Relaxed structures from a DFT study of these cases:
- an O vacancy with added H near the interface of amorphous Al2O3 on amorphous InGaZn4O7
- an O vacancy near the interface of amorphous Al2O3 on amorphous InGaZn4O7

They can include metastable forms and reference structures, such as a clean host or a free molecule. Learned potentials proposed many of the starting structures, and made any amorphous part.

A periodic cell (Al52Ga11HIn11O154Zn44, charge +3), relaxed in r2SCAN:
273
Lattice="11 0 0 0 11 0 0 0 25.5228" pbc="T T T"
O 2.178 0.33 0.021
Al 3.616 1.364 0.063
Zn 3.567 4.392 0.054
Zn 0.545 1.322 0.213
O 5.521 3.899 0.169
O 8.558 7.752 0.183
Al 10.686 4.572 0.368
Zn 2.254 6.977 0.393
Zn 10.514 7.903 0.436
Zn 5.092 8.652 0.409
Ga 6.641 0.504 0.518
O 6.991 9.733 0.605
In 7.557 5.815 0.667
O 3.211 8.847 0.798
Zn 8.62 2.317 1.413
O 2.994 5.594 1.445
O 6.024 7.197 1.437
O 3.935 1.905 1.72
O 10.417 1.562 1.842
O 6.87 1.377 2.123
O 7.758 3.987 2.071
O 0.883 7.604 2.08
In 7.748 8.447 2.135
O 10.85 4.466 2.162
In 5.705 3.192 2.259
Zn 4.471 6.513 2.365
Zn 1.352 5.7 2.571
O 8.723 6.609 2.586
Zn 2.37 8.89 2.626
Zn 10.708 10.894 2.778
O 9.544 9.362 2.968
O 1.674 10.677 3.04
Ga 3.054 0.949 3.052
Zn 0.338 2.768 3.17
O 4.902 4.873 3.309
Zn 10.48 7.663 3.49
In 8.955 4.811 3.631
O 3.813 7.9 3.607
O 6.963 9.57 3.679
Zn 6.336 0.582 3.814
O 4.418 10.959 3.789
O 2.148 2.399 3.869
O 5.423 2.478 4.414
O 1.963 5.45 4.436
Zn 5.239 8.986 4.425
In 3.461 3.848 4.611
Ga 8.676 10.009 4.611
O 10.212 3.363 4.729
O 10.32 0.163 4.796
Zn 5.76 5.78 4.806
O 0.964 8.375 4.806
O 9.959 6.326 5.049
Zn 2.635 7.277 5.046
Zn 1.106 10.326 5.102
O 7.685 0.443 5.336
O 7.571 5.008 5.266
Zn 4.367 0.619 5.645
O 6.386 7.398 5.561
In 0.387 4.851 5.732
Zn 9.421 1.589 5.848
Ga 8.162 6.872 5.892
O 8.942 8.666 5.854
O 2.498 0.284 6.121
In 6.456 3.268 6.144
O 4.657 4.68 6.064
O 5.023 9.785 6.213
In 10.813 8.004 6.55
Zn 1.449 1.707 6.695
O 1.827 3.601 6.679
O 3.321 7.707 6.791
Zn 6.663 10.768 6.87
O 5.457 1.463 7.079
O 8.201 2.461 7.116
Zn 5.388 8.131 7.196
Zn 2.945 9.626 7.304
O 0.589 6.199 7.416
O 10.757 1.508 7.543
O 0.894 9.482 7.465
O 8.698 6.844 7.73
Zn 4.672 5.125 7.926
O 6.23 4.025 8.214
Zn 2.371 6.818 8.162
Zn 9.701 2.856 8.446
O 6.789 9.589 8.396
Zn 4.215 1.197 8.535
Ga 1.96 3.799 8.525
O 5.588 6.755 8.531
Zn 0.138 10.866 8.54
Zn 6.936 2.275 8.679
Zn 7.287 5.633 8.723
Zn 10.252 5.74 8.854
O 3.864 10.32 8.917
O 2.664 2.194 9.05
O 3.107 5.127 9.089
In 8.354 8.445 9.139
O 8.807 4.481 9.204
O 0.402 4.02 9.448
O 9.552 10.118 9.586
O 2.379 7.731 9.812
O 5.69 1.382 9.939
Zn 5.686 10.202 9.983
O 8.574 2.042 10.05
O 10.343 7.148 10.213
O 1.157 10.983 10.242
Zn 5.555 7.289 10.375
O 7.532 7.028 10.455
Ga 8.503 0.31 10.63
In 2.849 9.624 10.649
Ga 8.413 3.758 10.877
Ga 1.013 7.287 10.891
In 2.135 1.695 11.004
Zn 3.533 5.17 11.017
O 4.758 8.852 11.198
Zn 10.772 9.952 11.248
O 7.189 10.264 11.252
Ga 5.453 2.454 11.377
O 6.662 3.862 11.391
Zn 0.395 4.34 11.384
O 3.787 3.294 11.707
O 9.581 4.869 11.804
Zn 8.967 6.896 11.793
O 3.408 0.312 11.898
O 1.674 5.813 11.944
O 4.909 6.148 11.957
O 1.147 8.783 11.971
O 9.617 0.263 12.122
O 0.661 2.572 12.223
Zn 6.436 5.292 12.742
O 9.373 8.537 12.789
Zn 4.846 7.938 12.918
Ga 10.082 1.771 12.979
Zn 7.811 9.681 12.992
O 5.646 1.584 13.111
O 8.536 2.772 13.192
Al 4.116 0.588 13.459
Al 2.03 6.344 13.641
Zn 0.062 8.699 13.632
Zn 4.182 3.447 13.722
Zn 9.293 4.645 13.736
O 7.996 6.085 13.666
O 3.117 7.673 13.791
O 6.393 8.386 14.066
O 3.209 1.851 14.247
Ga 7.014 2.369 14.189
Zn 1.414 2.327 14.275
O 6.033 4.054 14.31
H 1.466 4.423 14.343
O 2.439 4.739 14.396
O 4.229 10.072 14.424
O 10.89 1.223 14.495
O 10.926 4.02 14.472
O 0.562 6.889 14.457
O 7.213 10.736 14.58
O 1.259 9.75 14.796
Al 7.528 7.28 14.917
Al 2.853 8.974 14.948
Al 5.835 9.8 15.256
Al 0.246 10.958 15.61
O 7.721 1.921 15.856
Al 10.666 6.992 15.929
O 9.038 7.767 15.851
Al 8.063 0.216 16.035
Al 5.869 4.801 16.043
O 4.196 5.653 16.005
O 9.613 10.369 15.989
O 6.615 6.45 16.135
Al 10.882 3.879 16.206
O 1.591 3.204 16.284
O 4.649 3.225 16.26
Al 3.145 4.21 16.282
O 3.033 8.258 16.545
O 5.373 0.159 16.595
O 10.234 5.497 16.698
O 6.491 8.936 16.688
O 7.439 4.253 16.937
O 0.828 0.569 17.06
O 0.221 8.252 17.073
Al 9.582 9.003 17.088
Al 4.903 1.756 17.213
O 9.849 3.003 17.246
Al 3.565 6.505 17.49
Al 1.624 1.951 17.605
Al 7.969 2.611 17.55
Al 8.669 5.316 17.64
O 7.744 0.01 17.783
Al 6.432 7.441 17.761
O 2.894 4.81 17.914
Al 1.828 8.616 17.866
O 3.298 1.503 17.956
Al 6.11 10.239 18.028
O 6.222 2.396 18.254
O 5.078 6.456 18.423
O 7.849 6.63 18.482
O 2.422 7.195 18.652
O 9.423 9.445 18.758
O 2.21 10.036 18.8
O 1.093 2.952 18.938
O 5.881 8.774 19.035
O 8.821 1.923 19.07
Al 10.219 3.079 19.16
O 9.177 4.574 19.188
O 5.123 0.158 19.342
Al 8.937 0.172 19.3
Al 3.354 0.297 19.272
Al 2.492 4.223 19.543
Al 5.771 3.132 19.773
O 3.96 3.159 20.073
O 6.487 4.728 20.088
O 1.104 5.307 20.1
Al 5.197 5.937 20.125
O 0.716 8.419 20.105
Al 9.986 8.518 20.127
Al 8.172 5.638 20.219
O 10.673 0.272 20.271
Al 2.009 6.972 20.369
Al 1.174 10.152 20.433
O 9.277 7.027 20.5
O 3.551 5.603 20.626
Al 5.016 8.653 20.593
O 7.744 10.82 20.59
O 2.452 0.411 20.785
Al 6.106 0.375 20.944
O 10.542 3.025 20.975
O 3.282 8.352 20.987
O 5.891 2.103 21.182
O 5.855 7.178 21.197
Al 0.564 4.367 21.464
Al 10.743 1.424 21.709
O 9.536 9.21 21.692
O 5.276 9.991 21.674
Al 4.216 2.663 21.855
O 2.208 3.756 22.033
O 8.381 5.553 22.071
O 1.82 6.65 22.161
Al 9.017 7.297 22.245
Al 8.394 10.484 22.267
O 0.95 10.069 22.356
O 9.225 1.131 22.542
Al 3.283 5.355 22.536
Al 2.353 0.32 22.59
O 3.956 1.157 22.758
O 4.713 4.118 22.802
Al 2.956 8.091 22.775
O 1.075 1.617 22.95
O 6.816 0.339 22.988
O 10.791 4.805 22.999
O 7.618 7.969 23.019
Al 5.964 7.242 23.114
O 4.202 6.851 23.159
O 10.434 7.499 23.308
O 7.546 3.387 23.405
Al 8.96 4.569 23.377
Al 10.611 9.325 23.401
Al 5.052 10.568 23.414
O 3.245 9.86 23.508
Al 7.886 1.671 23.564
Al 0.817 6.36 23.693
Al 1.648 3.263 23.794
O 8.953 9.962 23.932
Al 6.034 4.231 24.001
O 2.275 5.089 24.093
O 5.741 8.883 24.116
O 6.528 5.895 24.216
O 1.931 7.872 24.253
Al 7.693 8.898 24.586
O 3.045 2.742 24.746
Al 2.119 9.582 25.043
O 5.041 0.426 25.099
O 0.407 3.155 25.13
O 0.295 9.559 25.105
O 9.073 4.718 25.155
O 8.01 1.477 25.285
O 0.343 6.14 25.453

A periodic cell (Al52Ga11HIn11O154Zn44, net moment 1 μB), relaxed in r2SCAN:
273
Lattice="11 0 0 0 11 0 0 0 25.5228" pbc="T T T"
Al 3.622 1.355 0.036
Zn 3.549 4.382 0.057
Zn 0.556 1.331 0.231
O 5.5 3.875 0.167
O 8.567 7.755 0.177
Al 10.684 4.568 0.349
Zn 2.229 6.986 0.415
Zn 5.088 8.635 0.396
Ga 6.64 0.498 0.519
Zn 10.514 7.894 0.462
O 7.008 9.729 0.588
In 7.565 5.809 0.686
O 3.206 8.854 0.799
Zn 8.613 2.3 1.436
O 2.986 5.593 1.441
O 6.005 7.197 1.432
O 3.941 1.871 1.694
O 10.414 1.54 1.834
O 6.865 1.362 2.124
O 7.739 3.973 2.061
O 10.851 4.456 2.135
O 0.877 7.59 2.082
In 7.744 8.443 2.14
In 5.684 3.185 2.288
Zn 4.463 6.503 2.392
Zn 1.353 5.672 2.598
O 8.682 6.577 2.552
Zn 2.362 8.89 2.654
Zn 10.707 10.887 2.819
Ga 3.046 0.947 3.049
O 9.54 9.338 2.989
O 1.667 10.674 3.028
Zn 0.327 2.765 3.177
O 4.867 4.863 3.337
Zn 10.5 7.663 3.529
In 8.935 4.8 3.639
O 3.795 7.892 3.627
O 6.957 9.567 3.683
Zn 6.333 0.595 3.841
O 2.155 2.421 3.807
O 4.413 10.96 3.787
O 5.451 2.475 4.414
Zn 5.234 8.978 4.442
O 1.936 5.455 4.463
Ga 8.66 9.996 4.646
O 10.184 3.348 4.713
In 3.415 3.837 4.692
O 10.292 0.149 4.813
Zn 5.738 5.767 4.836
O 0.956 8.382 4.826
O 9.943 6.327 5.038
Zn 2.619 7.27 5.09
Zn 1.061 10.335 5.2
O 7.558 5.007 5.273
O 7.67 0.432 5.364
Zn 4.337 0.62 5.643
O 6.369 7.397 5.575
In 0.359 4.818 5.774
Zn 9.436 1.594 5.895
Ga 8.145 6.849 5.916
O 8.923 8.658 5.901
O 2.486 0.293 6.141
O 4.662 4.671 6.103
In 6.458 3.254 6.181
O 4.991 9.779 6.216
In 10.806 7.974 6.585
O 1.864 3.592 6.671
O 3.291 7.695 6.845
Zn 6.621 10.797 6.895
Zn 1.522 1.672 6.967
O 5.423 1.469 7.066
O 8.205 2.47 7.15
Zn 5.368 8.134 7.224
Zn 2.947 9.63 7.318
O 0.872 9.51 7.436
O 0.587 6.186 7.45
O 10.727 1.497 7.586
O 8.699 6.802 7.747
Zn 4.684 5.131 7.975
O 6.244 4.032 8.234
Zn 2.356 6.81 8.247
O 6.715 9.606 8.407
Zn 9.701 2.873 8.521
Ga 1.985 3.832 8.531
Zn 4.232 1.189 8.562
O 5.597 6.762 8.554
Zn 0.086 10.838 8.576
Zn 6.977 2.323 8.769
Zn 7.303 5.601 8.839
O 2.579 2.124 8.929
Zn 10.254 5.717 8.93
O 3.851 10.304 8.941
In 8.297 8.46 9.06
O 3.136 5.106 9.156
O 0.418 4.007 9.448
O 8.806 4.456 9.364
O 9.503 10.088 9.59
O 5.671 1.405 9.947
O 2.424 7.643 9.933
Zn 5.652 10.214 10.048
O 8.565 2.02 10.076
O 1.14 10.939 10.242
O 10.467 7.104 10.281
O 7.53 7.07 10.426
Zn 5.525 7.288 10.404
Ga 8.521 0.303 10.697
In 2.825 9.591 10.676
In 2.13 1.674 10.963
Ga 8.43 3.67 11.091
Ga 1.097 7.21 11.091
Zn 3.494 5.123 11.167
O 4.744 8.838 11.265
Zn 10.734 9.848 11.255
O 7.137 10.344 11.304
Ga 5.405 2.467 11.402
O 6.62 3.874 11.395
Zn 0.388 4.361 11.391
O 3.715 3.212 11.642
Zn 8.986 6.934 11.713
O 3.444 0.306 11.835
O 9.596 4.925 11.86
O 4.94 6.134 11.963
O 1.174 8.794 12.028
O 9.709 0.272 12.105
O 1.699 5.712 12.134
O 0.665 2.584 12.152
O 9.353 8.628 12.632
Zn 6.481 5.306 12.766
Ga 10.129 1.788 12.978
O 8.507 2.672 12.96
Zn 4.72 7.841 12.977
Zn 7.711 9.594 12.982
O 5.608 1.621 13.159
Al 4.072 0.576 13.427
O 7.997 6.196 13.654
Zn 10.97 8.701 13.655
Zn 9.646 5.234 13.795
O 2.988 7.545 13.885
Zn 4.207 3.36 13.958
Al 1.901 6.142 13.982
Ga 7.09 2.414 14.119
H 2.933 4.535 14.096
O 6.322 8.345 14.089
O 3.107 1.763 14.222
Zn 1.421 2.627 14.159
O 0.194 6.83 14.211
O 6.128 4.063 14.326
O 10.905 4.005 14.42
O 4.194 10.039 14.365
O 10.995 1.298 14.47
O 7.212 10.653 14.595
O 1.238 9.71 14.797
Al 2.835 8.95 14.93
Al 7.544 7.325 14.963
Al 5.779 9.787 15.24
Al 0.322 0.024 15.562
O 7.802 1.896 15.777
O 1.736 5.81 15.831
O 8.991 7.833 15.869
Al 8.115 0.181 15.985
Al 5.895 4.805 16.029
O 4.294 5.688 16.024
Al 0.18 6.754 16.002
O 9.699 10.411 15.972
O 4.559 3.258 16.162
Al 10.925 3.929 16.154
O 6.724 6.423 16.209
O 1.621 3.222 16.251
Al 3.026 4.399 16.291
O 5.339 0.193 16.552
O 10.138 5.503 16.645
O 3.138 8.373 16.568
O 6.308 8.917 16.697
O 7.431 4.211 16.926
O 0.912 0.546 17.049
O 0.342 8.209 17.034
Al 9.714 8.955 16.979
Al 4.864 1.802 17.122
O 9.926 2.981 17.197
Al 1.65 1.98 17.549
Al 8.014 2.598 17.477
Al 3.565 6.535 17.462
Al 8.593 5.383 17.564
O 7.736 10.971 17.727
Al 6.433 7.475 17.789
Al 1.909 8.667 17.838
O 3.314 1.533 17.958
O 3.067 4.78 18.007
Al 6.077 10.253 17.982
O 6.204 2.382 18.183
O 5.051 6.565 18.46
O 7.798 6.616 18.554
O 2.418 7.212 18.628
O 9.5 9.425 18.675
O 2.234 10.051 18.833
O 1.121 2.954 18.918
O 8.846 1.893 18.993
Al 10.231 3.089 19.079
O 9.159 4.567 19.107
O 5.992 8.827 19.086
Al 8.95 0.137 19.218
O 5.118 0.156 19.335
Al 3.356 0.342 19.273
Al 2.525 4.198 19.568
Al 5.771 3.1 19.718
O 3.973 3.102 20.113
O 6.468 4.699 20.054
O 1.118 5.317 20.073
Al 5.2 5.928 20.106
O 0.738 8.422 20.135
Al 10.009 8.503 20.075
Al 8.182 5.63 20.166
O 10.687 0.262 20.259
Al 2.017 6.975 20.345
Al 1.187 10.155 20.432
O 9.348 6.988 20.473
O 3.57 5.575 20.641
Al 5.056 8.637 20.581
O 7.784 10.827 20.552
O 2.462 0.416 20.799
Al 6.134 0.344 20.888
O 10.528 3.037 20.92
O 3.321 8.331 20.979
O 5.951 2.076 21.145
O 5.871 7.153 21.2
Al 0.538 4.386 21.426
O 9.525 9.188 21.646
Al 10.749 1.443 21.664
O 5.313 9.979 21.664
Al 4.311 2.62 21.852
O 2.165 3.785 22.011
O 8.362 5.552 22.03
O 1.833 6.653 22.147
Al 9.033 7.298 22.203
Al 8.426 10.494 22.231
O 0.956 10.067 22.366
O 9.245 1.141 22.527
Al 3.28 5.332 22.519
Al 2.36 0.32 22.595
O 3.987 1.138 22.758
O 4.719 4.085 22.808
Al 2.981 8.068 22.763
O 1.08 1.625 22.912
O 6.847 0.325 22.979
O 10.767 4.82 22.967
O 7.638 7.94 23.018
Al 5.982 7.215 23.104
O 4.217 6.821 23.159
O 10.445 7.496 23.279
O 7.544 3.378 23.4
Al 8.938 4.588 23.357
Al 10.626 9.309 23.395
Al 5.077 10.553 23.396
O 3.265 9.841 23.488
Al 7.905 1.662 23.561
Al 0.825 6.358 23.676
Al 1.645 3.26 23.761
O 8.972 9.953 23.899
Al 6.032 4.214 24.016
O 2.271 5.079 24.079
O 5.755 8.865 24.104
O 6.543 5.873 24.216
O 1.953 7.857 24.244
Al 7.711 8.891 24.57
O 3.037 2.735 24.726
Al 2.125 9.568 25.025
O 5.051 0.413 25.08
O 0.403 3.153 25.099
O 9.072 4.725 25.134
O 0.303 9.528 25.1
O 8.013 1.471 25.282
O 0.34 6.138 25.431
O 2.175 0.33 25.471

A periodic cell (Al52Ga11HIn11O154Zn44, charge +1), relaxed in r2SCAN:
273
Lattice="11 0 0 0 11 0 0 0 25.5228" pbc="T T T"
Al 3.633 1.338 0.027
Zn 3.542 4.352 0.044
Zn 0.565 1.311 0.194
O 5.493 3.843 0.181
O 8.588 7.749 0.196
Al 10.696 4.548 0.343
Zn 2.259 6.96 0.392
Zn 10.537 7.875 0.449
Zn 5.104 8.635 0.408
Ga 6.658 0.49 0.527
O 7.032 9.724 0.592
In 7.594 5.816 0.688
O 3.218 8.833 0.793
Zn 8.624 2.299 1.423
O 2.991 5.57 1.43
O 6.027 7.191 1.445
O 3.933 1.86 1.692
O 10.426 1.535 1.821
O 6.88 1.353 2.134
O 7.754 3.972 2.058
O 10.85 4.438 2.135
O 0.883 7.575 2.091
In 7.754 8.445 2.137
In 5.699 3.173 2.268
Zn 4.468 6.493 2.362
Zn 1.35 5.662 2.565
O 8.701 6.583 2.579
Zn 2.36 8.891 2.616
Zn 10.696 10.877 2.789
Ga 3.044 0.934 3.041
O 9.541 9.339 2.982
O 1.658 10.666 3.028
Zn 0.32 2.745 3.167
O 4.856 4.851 3.308
Zn 10.474 7.642 3.504
In 8.932 4.785 3.639
O 3.801 7.894 3.583
O 6.957 9.583 3.663
O 2.145 2.401 3.806
O 4.391 10.963 3.817
Zn 6.305 0.606 3.861
O 5.477 2.493 4.376
O 1.941 5.432 4.435
Zn 5.26 8.936 4.423
In 3.426 3.808 4.634
Ga 8.643 10.001 4.627
O 10.184 3.338 4.706
O 10.274 0.159 4.798
Zn 5.721 5.718 4.817
O 0.921 8.374 4.818
O 9.936 6.292 5.032
Zn 2.595 7.279 5.003
Zn 1.032 10.328 5.159
O 7.541 4.971 5.261
O 7.668 0.433 5.375
O 6.338 7.358 5.525
Zn 4.282 0.49 5.702
In 0.364 4.798 5.727
O 8.896 8.624 5.842
Zn 9.415 1.542 5.946
Ga 8.107 6.826 5.881
O 4.615 4.636 6.078
O 2.427 0.228 6.173
In 6.437 3.208 6.175
O 5.091 9.746 6.188
In 10.764 7.965 6.554
O 1.779 3.543 6.679
O 3.266 7.744 6.739
Zn 6.639 10.784 6.921
O 5.375 1.448 7.032
Zn 1.47 1.607 7.014
O 8.19 2.454 7.174
Zn 5.341 8.124 7.199
O 0.543 6.164 7.391
Zn 2.773 9.574 7.407
O 0.732 9.523 7.46
O 10.682 1.434 7.658
O 8.611 6.777 7.705
Zn 4.632 5.069 7.954
Zn 2.399 6.705 8.052
O 6.201 4.014 8.203
O 6.763 9.586 8.432
Ga 1.904 3.796 8.533
O 5.5 6.736 8.509
Zn 4.199 1.237 8.561
Zn 9.682 2.827 8.582
Zn 0.024 10.797 8.72
Zn 6.989 2.347 8.798
Zn 7.221 5.609 8.822
Zn 10.106 5.663 8.775
O 2.477 2.081 8.93
O 3.818 10.34 8.884
O 3.048 5.119 9.095
In 8.349 8.432 9.125
O 0.318 4.05 9.396
O 8.706 4.434 9.351
O 2.233 7.899 9.528
O 9.477 10.093 9.738
O 5.649 1.449 9.914
O 10.172 7.199 10.008
Zn 5.639 10.231 10
O 8.55 2.038 10.154
O 7.438 7.054 10.424
Zn 5.467 7.257 10.362
O 1.072 10.887 10.424
Ga 0.876 7.319 10.521
In 2.817 9.624 10.629
Ga 8.493 0.317 10.785
In 2.097 1.685 11.024
Ga 8.376 3.725 11.105
Zn 3.416 5.132 11.157
O 4.683 8.819 11.172
O 7.039 10.426 11.337
Ga 5.349 2.519 11.369
O 6.565 3.926 11.387
Zn 0.312 4.427 11.366
O 3.634 3.228 11.456
Zn 10.69 9.86 11.581
O 3.521 0.328 11.73
O 1.572 5.939 11.746
Zn 8.845 6.924 11.776
O 9.54 5.015 11.855
O 4.841 6.162 11.946
O 1.096 8.511 11.946
O 0.588 2.66 12.093
O 9.616 0.331 12.253
O 9.245 8.668 12.597
Zn 6.352 5.317 12.792
Zn 4.717 7.912 12.939
Ga 10.11 1.889 13.034
O 8.505 2.837 13.031
Zn 7.555 9.633 12.991
O 5.612 1.702 13.125
Al 1.533 7.177 13.099
Al 4.106 0.637 13.34
O 7.922 6.21 13.65
O 2.98 7.797 13.782
Zn 9.416 5.009 13.864
O 3.038 1.768 14.045
Zn 4.164 3.36 14.14
O 6.248 8.38 14.074
Ga 7.064 2.461 14.152
Zn 1.422 2.781 14.181
Zn 10.272 8.746 14.208
H 2.928 4.428 14.299
O 0.277 7.038 14.295
O 4.19 10.161 14.311
O 6.106 4.102 14.368
O 0.001 1.425 14.496
O 10.888 4.079 14.457
O 1.065 9.802 14.612
O 7.142 10.677 14.62
Al 2.727 9.193 14.848
Al 7.441 7.353 14.958
Al 5.688 9.831 15.29
Al 0.318 0.117 15.535
O 8.886 8.114 15.676
O 7.831 1.916 15.789
O 9.7 10.477 15.948
Al 8.075 0.186 15.997
Al 0.322 6.737 16.041
Al 5.856 4.808 16.087
O 1.667 3.07 16.25
O 4.602 3.227 16.207
Al 0.106 4.164 16.211
O 4.215 5.674 16.163
O 6.667 6.441 16.211
Al 2.967 4.336 16.334
O 1.485 5.492 16.325
O 9.958 5.709 16.486
O 3.054 8.751 16.46
O 5.353 0.203 16.59
O 6.231 8.894 16.706
O 7.407 4.237 16.954
O 0.325 8.24 17.013
Al 9.706 9.005 16.979
O 0.924 0.465 17.071
Al 4.892 1.795 17.199
O 10.003 3.21 17.206
Al 8.074 2.656 17.456
Al 1.66 1.907 17.579
Al 8.623 5.37 17.575
Al 3.606 6.25 17.731
O 7.745 10.897 17.731
Al 6.414 7.458 17.812
Al 1.946 8.733 17.776
O 3.334 1.496 18.005
Al 6.075 10.221 17.998
O 3.166 4.569 18.136
O 6.262 2.364 18.23
O 7.815 6.621 18.545
O 5.113 6.491 18.576
O 2.462 7.244 18.579
O 9.532 9.417 18.686
O 8.95 1.862 18.878
O 2.239 10.031 18.9
O 1.148 2.873 18.972
Al 10.281 3.115 19.061
O 9.171 4.574 19.136
O 6.002 8.797 19.107
Al 8.982 0.123 19.207
Al 3.376 0.314 19.317
O 5.144 0.135 19.359
Al 2.544 4.07 19.702
Al 5.825 3.062 19.766
O 1.139 5.308 20.045
O 6.518 4.657 20.125
Al 10.027 8.489 20.085
O 4.032 3.017 20.207
Al 8.196 5.631 20.18
Al 5.252 5.87 20.219
O 0.752 8.393 20.17
O 10.707 0.246 20.289
Al 2.012 6.976 20.324
O 9.36 6.979 20.49
Al 1.206 10.136 20.462
Al 5.077 8.6 20.601
O 7.83 10.832 20.557
O 3.602 5.526 20.674
O 2.491 0.396 20.844
Al 6.171 0.3 20.89
O 10.512 3.054 20.923
O 3.346 8.289 20.981
O 6.041 2.033 21.193
O 5.907 7.135 21.254
Al 0.504 4.426 21.413
Al 10.762 1.458 21.657
O 9.541 9.17 21.662
O 5.346 9.946 21.679
Al 4.423 2.553 21.911
O 2.127 3.798 21.969
O 8.367 5.554 22.052
O 1.838 6.631 22.14
Al 9.043 7.295 22.219
Al 8.466 10.494 22.241
O 0.985 10.037 22.398
O 9.266 1.146 22.54
Al 3.28 5.309 22.52
Al 2.38 0.298 22.621
O 4.029 1.095 22.805
O 4.731 4.052 22.84
Al 2.992 8.039 22.76
O 1.096 1.612 22.912
O 6.88 0.286 23.011
O 10.763 4.822 22.978
Al 5.995 7.205 23.143
O 7.657 7.924 23.055
O 4.226 6.793 23.18
O 10.453 7.484 23.303
O 7.55 3.369 23.42
Al 8.941 4.58 23.365
Al 10.649 9.293 23.408
Al 5.102 10.521 23.41
O 3.29 9.807 23.498
Al 7.917 1.651 23.564
Al 1.642 3.243 23.734
Al 0.831 6.341 23.673
O 9.007 9.948 23.914
Al 6.045 4.201 24.043
O 2.271 5.049 24.071
O 5.769 8.845 24.125
O 1.958 7.835 24.241
O 6.549 5.859 24.256
Al 7.739 8.893 24.579
O 3.031 2.711 24.713
Al 2.143 9.546 25.015
O 5.065 0.384 25.107
O 0.405 3.135 25.088
O 9.081 4.715 25.145
O 0.323 9.512 25.121
O 8.027 1.465 25.289
O 0.362 6.117 25.441
O 2.188 0.308 25.463
